Relaxed structures: I4/mmm Na2HgO2(001) on I-4 Cu2ZnSnS4(001)

5 cells of Na2HgO2(001) on 2 of Cu2ZnSnS4(001), with [120] along [110]; the film is strained by +1.9% and +1.9% in the plane and −0.3% along its normal. The learned potential PET-MAD placed the film on the substrate, for up to three pairs of terminations. DFT then relaxed up to 6 Å on each side of the interface, with the rest of the substrate held and the rest of the film rigid, and the same atoms of each slab alone.

The interface (20 Cu, 15 Hg, 30 Na, 30 O, 40 S, 10 Sn and 10 Zn atoms), relaxed in r2SCAN+rVV10:
155
Lattice="5.3958 5.3958 0 -5.3958 5.3958 0 0 0 60.48" pbc="T T F"
Sn -2.011 4.812 7.32
Cu -0.123 2.827 8.239
S 1.45 4.235 8.438
S 3.944 6.588 8.439
S -4.053 4.078 8.54
S -1.204 6.821 8.521
Zn 2.673 2.724 9.61
Cu 0.039 0.102 9.711
Zn 2.616 7.963 9.695
Cu -0.026 5.345 9.772
S -1.45 4.073 11.126
S 4.023 4.155 11.056
S 1.371 6.588 11.145
S -3.949 6.685 11.11
Sn -0.009 8.102 12.436
Sn 0.007 2.693 12.452
Cu -2.689 5.389 12.494
Cu 2.738 5.356 12.488
S -3.968 4.091 13.886
S 1.427 4.091 13.886
S -1.427 6.701 13.886
S 3.968 6.701 13.886
Zn 0 0 15.186
Cu -2.698 2.698 15.186
Cu 2.698 2.698 15.186
Zn 0 5.396 15.186
S 1.305 1.427 16.486
S -1.305 3.968 16.486
S 1.305 6.823 16.486
S -1.305 9.364 16.486
Cu 0 2.698 17.878
Sn -2.698 5.396 17.878
Sn 2.698 5.396 17.878
Cu 0 8.094 17.878
S -1.27 1.393 19.27
S 1.27 4.003 19.27
S -1.27 6.789 19.27
S 1.27 9.399 19.27
Cu 0 0 20.57
Zn -2.698 2.698 20.57
Zn 2.698 2.698 20.57
Cu 0 5.396 20.57
S -1.393 4.125 21.87
S 4.003 4.125 21.87
S -4.003 6.666 21.87
S 1.393 6.666 21.87
Sn 0 2.698 23.263
Cu -2.698 5.396 23.263
Cu 2.698 5.396 23.263
Sn 0 8.094 23.263
S -3.968 4.091 24.655
S 1.427 4.091 24.655
S -1.427 6.701 24.655
S 3.968 6.701 24.655
Zn 0 0 25.955
Cu -2.698 2.698 25.955
Cu 2.698 2.698 25.955
Zn 0 5.396 25.955
S 1.305 1.427 27.255
S -1.305 3.968 27.255
S 1.305 6.823 27.255
S -1.305 9.364 27.255
Cu 0.021 2.716 28.619
Sn 2.677 5.378 28.649
Cu -0.108 7.978 28.648
Sn -2.645 5.446 28.667
S 1.181 9.433 29.881
S -1.345 1.482 29.959
S 1.269 3.975 30.046
S -1.228 6.734 30.206
Cu 5.34 5.416 31.177
Zn 2.501 8.241 31.272
Zn 2.698 2.796 31.447
Cu 0.118 5.326 31.551
S 1.283 1.311 32.621
S -1.333 3.839 32.708
S 1.539 6.713 32.74
S -1.162 9.382 32.69
Sn 4.044 6.452 33.215
Cu -2.927 5.108 33.495
Na 0.094 9.177 35.131
Na 2.027 4.966 35.16
Na -0.844 6.252 35.183
O 4.347 6.276 35.24
Na 1.242 2.021 35.253
Na -2.157 3.091 35.389
O -3.287 5.151 35.526
O -0.011 4.01 35.79
O 1.261 7.212 35.828
O -2.05 8.383 35.772
Hg 4.29 6.189 37.297
Hg -3.269 5.131 37.542
Hg -2.11 8.351 37.733
Hg -0.002 4.022 37.751
Hg 1.142 7.234 37.781
O 4.291 6.164 39.28
O -3.255 5.106 39.533
O -0.02 4.005 39.721
O 1.07 7.25 39.748
O -2.167 8.34 39.707
Na 1.081 1.861 39.958
Na -2.174 2.954 39.972
Na 2.139 5.083 39.998
Na -1.09 6.179 40.017
Na -0.003 9.405 39.963
Na -0.01 4.017 41.938
Na -3.248 5.096 41.938
Na 4.306 6.176 41.938
Na 1.069 7.255 41.938
Na -2.169 8.334 41.938
O 1.069 1.859 42.301
O -2.169 2.938 42.301
O 2.148 5.096 42.301
O -1.09 6.176 42.301
O -0.01 9.413 42.301
Hg 1.069 1.857 44.296
Hg -2.168 2.936 44.296
Hg 2.148 5.095 44.296
Hg -1.089 6.174 44.296
Hg -0.01 9.411 44.296
O 1.069 1.859 46.29
O -2.168 2.938 46.29
O 2.148 5.096 46.29
O -1.089 6.176 46.29
O -0.01 9.413 46.29
Na -0.01 4.017 46.654
Na -3.247 5.096 46.654
Na 4.307 6.175 46.654
Na 1.069 7.255 46.654
Na -2.168 8.334 46.654
Na 1.069 1.859 48.576
Na -2.168 2.938 48.576
Na 2.148 5.096 48.576
Na -1.089 6.176 48.576
Na -0.01 9.413 48.576
O -0.013 4.017 48.928
O -3.25 5.096 48.928
O 4.304 6.175 48.928
O 1.067 7.254 48.928
O -2.171 8.334 48.928
Hg -0.006 4.015 50.909
Hg -3.243 5.095 50.909
Hg 4.311 6.174 50.909
Hg 1.073 7.253 50.909
Hg -2.164 8.332 50.909
O 0.003 4.017 52.899
O -3.235 5.096 52.899
O 4.319 6.175 52.899
O 1.082 7.254 52.899
O -2.156 8.333 52.899
Na 1.077 1.859 53.201
Na -2.16 2.938 53.201
Na 2.156 5.096 53.201
Na -1.081 6.175 53.201
Na -0.002 9.413 53.201

The strained slab of I4/mmm Na2HgO2(001) alone (15 Hg, 30 Na and 30 O atoms), relaxed in r2SCAN+rVV10:
75
Lattice="5.3958 5.3958 0 -5.3958 5.3958 0 0 0 32" pbc="T T F"
Na 1.084 1.855 7.088
Na -2.154 2.935 7.087
Na 2.163 5.093 7.088
Na -1.074 6.172 7.087
Na 0.004 9.409 7.088
O 0.007 4.014 7.396
O -3.23 5.093 7.396
O 4.324 6.172 7.396
O 1.086 7.252 7.396
O -2.151 8.331 7.396
Hg -0.001 4.012 9.377
Hg -3.238 5.091 9.377
Hg 4.316 6.17 9.377
Hg 1.078 7.249 9.376
Hg -2.159 8.328 9.377
O -0.01 4.009 11.352
O -3.247 5.088 11.352
O 4.307 6.167 11.352
O 1.07 7.246 11.352
O -2.168 8.325 11.352
Na 1.07 1.85 11.719
Na -2.167 2.93 11.719
Na 2.15 5.088 11.719
Na -1.088 6.167 11.719
Na -0.009 9.405 11.719
Na -0.009 4.009 13.644
Na -3.246 5.088 13.644
Na 4.308 6.168 13.644
Na 1.07 7.247 13.644
Na -2.167 8.326 13.644
O 1.07 1.851 14.008
O -2.167 2.93 14.008
O 2.149 5.088 14.008
O -1.088 6.168 14.008
O -0.009 9.405 14.008
Hg 1.07 1.849 16.002
Hg -2.167 2.928 16.002
Hg 2.149 5.087 16.002
Hg -1.088 6.166 16.002
Hg -0.009 9.403 16.002
O 1.071 1.851 17.996
O -2.167 2.93 17.996
O 2.15 5.089 17.996
O -1.088 6.168 17.996
O -0.009 9.405 17.996
Na -0.009 4.009 18.36
Na -3.246 5.088 18.36
Na 4.308 6.168 18.36
Na 1.071 7.247 18.36
Na -2.167 8.326 18.36
Na 1.07 1.851 20.283
Na -2.167 2.93 20.283
Na 2.15 5.088 20.283
Na -1.088 6.168 20.283
Na -0.009 9.405 20.283
O -0.011 4.009 20.635
O -3.249 5.088 20.635
O 4.305 6.167 20.635
O 1.068 7.247 20.635
O -2.169 8.326 20.635
Hg -0.005 4.007 22.616
Hg -3.242 5.087 22.616
Hg 4.312 6.166 22.616
Hg 1.075 7.245 22.616
Hg -2.163 8.324 22.616
O 0.004 4.009 24.606
O -3.233 5.088 24.606
O 4.321 6.167 24.606
O 1.083 7.246 24.606
O -2.154 8.325 24.606
Na 1.078 1.851 24.908
Na -2.159 2.93 24.908
Na 2.157 5.088 24.908
Na -1.08 6.167 24.908
Na -0.001 9.405 24.908

The interface (20 Cu, 15 Hg, 30 Na, 30 O, 40 S, 10 Sn and 10 Zn atoms), relaxed in r2SCAN+rVV10:
155
Lattice="5.3958 5.3958 0 -5.3958 5.3958 0 0 0 60.48" pbc="T T F"
Cu 2.668 2.717 7.409
Zn 0.033 10.752 7.581
S -1.291 3.991 7.969
S 1.276 6.786 7.964
S 1.306 1.464 8.365
S -1.312 9.31 8.36
Sn 2.458 5.595 9.547
Cu -0.228 2.874 9.582
Sn -2.445 5.202 9.556
Cu 0.237 7.917 9.579
S 1.303 9.428 10.949
S -1.304 1.371 10.953
S 1.247 4.002 10.95
S -1.238 6.794 10.956
Zn 2.698 2.699 12.23
Cu 5.391 5.397 12.242
Zn -2.701 2.701 12.259
Cu 0.001 5.392 12.273
S -1.393 4.125 13.549
S 4.003 4.125 13.549
S -4.003 6.666 13.549
S 1.393 6.666 13.549
Sn 0 2.698 14.942
Cu -2.698 5.396 14.942
Cu 2.698 5.396 14.942
Sn 0 8.094 14.942
S -3.968 4.091 16.334
S 1.427 4.091 16.334
S -1.427 6.701 16.334
S 3.968 6.701 16.334
Zn 0 0 17.634
Cu -2.698 2.698 17.634
Cu 2.698 2.698 17.634
Zn 0 5.396 17.634
S 1.305 1.427 18.934
S -1.305 3.968 18.934
S 1.305 6.823 18.934
S -1.305 9.364 18.934
Cu 0 2.698 20.326
Sn -2.698 5.396 20.326
Sn 2.698 5.396 20.326
Cu 0 8.094 20.326
S -1.27 1.393 21.719
S 1.27 4.003 21.719
S -1.27 6.789 21.719
S 1.27 9.399 21.719
Cu 0 0 23.019
Zn -2.698 2.698 23.019
Zn 2.698 2.698 23.019
Cu 0 5.396 23.019
S -1.393 4.125 24.318
S 4.003 4.125 24.318
S -4.003 6.666 24.318
S 1.393 6.666 24.318
Sn 0 2.698 25.711
Cu -2.698 5.396 25.711
Cu 2.698 5.396 25.711
Sn 0 8.094 25.711
S -3.968 4.091 27.103
S 1.427 4.091 27.103
S -1.427 6.701 27.103
S 3.968 6.701 27.103
Zn 0 0 28.394
Cu -2.697 2.698 28.402
Cu 2.698 2.698 28.399
Zn 0 5.396 28.412
S 1.25 1.481 29.681
S -1.345 3.996 29.712
S 1.346 6.796 29.712
S -1.25 9.312 29.682
Cu 0.007 2.814 31.128
Sn 2.767 5.342 31.084
Sn -2.767 5.451 31.083
Cu -0.007 7.977 31.128
S -1.193 1.34 32.473
S 1.473 3.883 32.536
S -1.478 6.914 32.535
S 1.192 9.455 32.471
Cu 0 5.401 32.568
Zn -2.696 2.701 33.436
Na 2.697 2.712 35.12
Na -0.354 3.859 35.234
Na -3.866 5.036 35.158
Na 3.871 5.782 35.163
Na 0.351 6.965 35.233
O -2.696 2.72 35.302
O 0.493 1.703 35.645
O -0.492 9.12 35.646
O 1.678 4.982 35.671
O -1.678 5.847 35.673
Hg -2.697 2.708 37.325
Hg 0.521 1.667 37.615
Hg 1.659 4.924 37.638
Hg -1.662 5.892 37.639
Hg -0.522 9.146 37.616
O -2.7 2.704 39.3
O 0.532 1.63 39.59
O 1.625 4.868 39.611
O -1.629 5.937 39.612
O -0.535 9.175 39.591
Na 2.696 2.706 39.937
Na -0.528 3.791 39.908
Na -3.789 4.873 39.906
Na 3.786 5.933 39.906
Na 0.524 7.014 39.909
Na 0.538 1.626 41.856
Na -2.699 2.706 41.856
Na 1.618 4.864 41.856
Na -1.62 5.943 41.856
Na -0.541 9.18 41.856
O 2.696 2.706 42.219
O -0.541 3.785 42.219
O -3.779 4.864 42.219
O 3.776 5.943 42.219
O 0.538 7.022 42.219
Hg 2.697 2.704 44.214
Hg -0.541 3.783 44.214
Hg -3.778 4.862 44.214
Hg 3.776 5.941 44.214
Hg 0.538 7.02 44.214
O 2.697 2.705 46.208
O -0.541 3.785 46.208
O -3.778 4.864 46.208
O 3.776 5.943 46.208
O 0.539 7.022 46.208
Na 0.539 1.626 46.572
Na -2.699 2.705 46.572
Na 1.618 4.864 46.572
Na -1.62 5.943 46.572
Na -0.541 9.18 46.572
Na 2.697 2.705 48.494
Na -0.541 3.785 48.494
Na -3.778 4.864 48.494
Na 3.776 5.943 48.494
Na 0.538 7.022 48.494
O 0.536 1.626 48.846
O -2.701 2.705 48.846
O 1.615 4.864 48.846
O -1.622 5.943 48.846
O -0.543 9.18 48.846
Hg 0.543 1.625 50.827
Hg -2.695 2.704 50.827
Hg 1.622 4.862 50.827
Hg -1.616 5.941 50.827
Hg -0.536 9.179 50.827
O 0.551 1.626 52.817
O -2.686 2.705 52.817
O 1.63 4.863 52.817
O -1.607 5.943 52.817
O -0.528 9.18 52.817
Na 2.705 2.705 53.119
Na -0.533 3.784 53.119
Na -3.77 4.864 53.119
Na 3.784 5.943 53.119
Na 0.546 7.022 53.119
